Relaxed structures: P63/mmc C(0001) on R-3 In6WO12(0001)

16 cells of C(0001) on 1 of In6WO12(0001), with [1-210] along [11-20]; the film is strained by −3.3% and −3.3% in the plane and −1.1% along its normal. The learned potential PET-MAD placed the film on the substrate, for up to three pairs of terminations. DFT then relaxed up to 6 Å on each side of the interface, with the rest of the substrate held and the rest of the film rigid, and the same atoms of each slab alone.

The strained slab of P63/mmc C(0001) alone (C128), relaxed in r2SCAN+rVV10:
128
Lattice="9.4966 0 0 -4.7483 8.2243 0 0 0 25.6" pbc="T T F"
C 5.131 1.267 8
C 2.75 2.638 8.011
C 5.131 2.642 7.966
C 3.942 3.32 7.966
C 6.321 3.326 8.02
C 3.943 4.694 8.021
C 3.942 0.583 8.065
C 6.316 0.584 8.051
C 2.756 1.266 8.077
C 7.505 1.269 8.086
C 0.38 2.642 8.118
C 7.505 2.641 8.071
C -0.804 3.328 8.116
C 1.568 3.326 8.059
C -0.805 4.699 8.138
C 1.569 4.699 8.064
C 6.315 4.698 8.093
C 0.385 5.382 8.125
C 2.76 5.381 8.059
C 5.13 5.38 8.098
C 0.381 6.755 8.119
C 2.757 6.754 8.11
C -0.805 7.436 8.14
C 1.571 7.437 8.095
C 1.568 0.585 8.173
C 8.689 0.586 8.162
C 0.384 1.27 8.165
C -1.992 5.378 8.163
C -1.995 6.752 8.195
C 5.129 6.751 8.185
C -3.178 7.438 8.212
C 3.947 7.437 8.163
C 2.828 1.258 11.444
C 5.203 1.258 11.393
C 4.017 1.942 11.376
C 6.396 1.936 11.409
C 1.636 3.313 11.439
C 4.018 3.314 11.367
C 6.393 3.308 11.418
C 2.828 3.992 11.403
C 5.209 3.995 11.402
C 2.829 5.364 11.447
C 0.456 8.11 11.447
C 7.579 1.25 11.474
C 0.454 1.256 11.522
C -0.732 1.94 11.499
C 1.643 1.941 11.468
C -0.732 3.311 11.487
C -1.918 3.996 11.477
C 0.453 4.001 11.479
C -1.921 5.368 11.514
C 0.451 5.374 11.486
C 5.203 5.367 11.475
C -3.106 6.052 11.527
C -0.735 6.057 11.515
C 1.645 6.05 11.473
C 4.017 6.05 11.487
C -3.107 7.425 11.548
C -0.734 7.429 11.492
C 1.639 7.423 11.473
C 4.017 7.421 11.531
C -4.292 8.109 11.549
C -1.92 8.112 11.504
C 2.83 8.103 11.494
C 1.642 0.597 14.799
C 4.016 0.597 14.799
C 6.39 0.597 14.799
C 8.765 0.597 14.799
C 0.455 1.283 14.799
C 2.829 1.283 14.799
C 5.203 1.283 14.799
C 7.577 1.283 14.799
C 0.455 2.653 14.799
C 2.829 2.653 14.799
C 5.203 2.653 14.799
C 7.578 2.653 14.799
C -0.732 3.339 14.799
C 1.642 3.339 14.799
C 4.016 3.339 14.799
C 6.391 3.339 14.799
C -0.732 4.709 14.799
C 1.642 4.709 14.799
C 4.016 4.709 14.799
C 6.39 4.709 14.799
C -1.919 5.395 14.799
C 0.455 5.395 14.799
C 2.829 5.395 14.799
C 5.203 5.395 14.799
C -1.919 6.766 14.799
C 0.455 6.766 14.799
C 2.829 6.766 14.799
C 5.203 6.766 14.799
C -3.106 7.451 14.799
C -0.732 7.451 14.799
C 1.642 7.451 14.799
C 4.016 7.451 14.799
C 0.453 1.262 18.322
C 2.827 1.262 18.322
C 5.202 1.262 18.322
C 7.576 1.262 18.322
C -0.734 1.947 18.321
C 1.64 1.947 18.321
C 4.014 1.947 18.321
C 6.388 1.947 18.321
C -0.734 3.318 18.322
C 1.64 3.318 18.322
C 4.014 3.318 18.322
C 6.389 3.318 18.322
C -1.921 4.003 18.321
C 0.453 4.003 18.321
C 2.827 4.003 18.321
C 5.201 4.003 18.321
C -1.921 5.374 18.322
C 0.453 5.374 18.322
C 2.827 5.374 18.322
C 5.202 5.374 18.322
C -3.108 6.059 18.321
C -0.734 6.059 18.321
C 1.64 6.059 18.321
C 4.014 6.059 18.321
C -3.108 7.43 18.322
C -0.734 7.43 18.322
C 1.64 7.43 18.322
C 4.014 7.43 18.322
C -4.295 8.116 18.321
C -1.921 8.116 18.321
C 0.453 8.116 18.321
C 2.827 8.116 18.321
